Relaxed point defects in Ta6Al7 (R-3m)

Each is one defect in a periodic cell, named by the atoms that it adds and removes. Nearby atoms may have rearranged, and its site needn't be the most stable one. Unless it was free, the lattice is the bulk crystal's, which may come from another functional.

One interstitial S atom (Al35STa30), relaxed in r2SCAN with the lattice free:
66
Lattice="0.0143 2.9546 -9.2818 -0.0818 -11.8304 9.2779 -12.9147 -1.5686 18.5543" pbc="T T T"
Ta -0.046 0.083 -4.637
Ta -2.847 1.288 -3.251
Al -1.349 -0.767 -2.203
Ta -0.023 -2.96 -0.519
Al -0.034 -0.019 -0.049
Ta -2.61 -1.513 0.474
Al -1.352 -8.119 2.088
Al -3.99 -3.806 2.128
Al -5.287 -1.571 2.129
Al -2.632 -5.98 2.165
Al -1.332 -3.693 2.155
Al -6.486 0.698 2.164
Ta -2.845 -1.649 3.215
Ta -0.049 -5.884 3.324
S -1.388 -9.632 4.639
Ta -2.625 -7.484 4.615
Ta -2.644 -4.506 4.591
Ta -5.205 -0.045 4.606
Ta -5.253 -3.02 4.66
Ta -5.241 -5.988 5.912
Ta -7.771 -1.518 5.935
Al -2.622 -5.962 7.045
Al -3.958 -8.21 7.092
Al -1.31 -8.135 7.135
Al -6.521 -3.776 7.114
Al -3.952 -3.84 7.128
Al -5.275 -1.523 7.141
Al -9.064 0.704 7.117
Ta -5.218 -5.983 8.741
Ta -2.686 -10.39 8.76
Ta -7.75 -1.516 8.763
Al -7.802 -7.44 9.283
Al -2.646 -7.429 9.257
Al -10.339 -2.99 9.299
Al -5.211 -3.016 9.279
Ta -5.25 -8.913 9.804
Ta -7.768 -4.472 9.797
Ta -10.303 -0.033 9.783
Al -3.942 -11.148 11.423
Al -12.907 -0.089 11.372
Al -7.816 -8.943 11.455
Al -9.089 -6.691 11.453
Al -6.518 -6.726 11.469
Al -10.357 -4.488 11.451
Al -11.671 -2.263 11.459
Al -9.045 -2.244 11.456
Ta -5.212 -8.962 12.62
Ta -7.79 -4.473 12.635
Ta -7.833 -10.432 13.949
Ta -7.784 -7.503 13.929
Ta -10.376 -2.945 13.896
Ta -10.113 -5.814 13.986
Ta -10.359 -8.894 15.196
Ta -12.914 -4.493 15.198
Al -11.632 -2.261 16.339
Al -6.53 -11.14 16.388
Al -7.81 -8.906 16.398
Al -9.048 -6.703 16.439
Al -10.354 -4.439 16.435
Al -11.653 -6.71 16.464
Ta -10.372 -8.916 18.042
Ta -12.934 -7.444 19.058
Al -11.644 -9.641 20.555
Ta -10.418 -11.87 21.88
Ta -12.382 -10.063 23.128
Al -12.97 -11.872 25.693
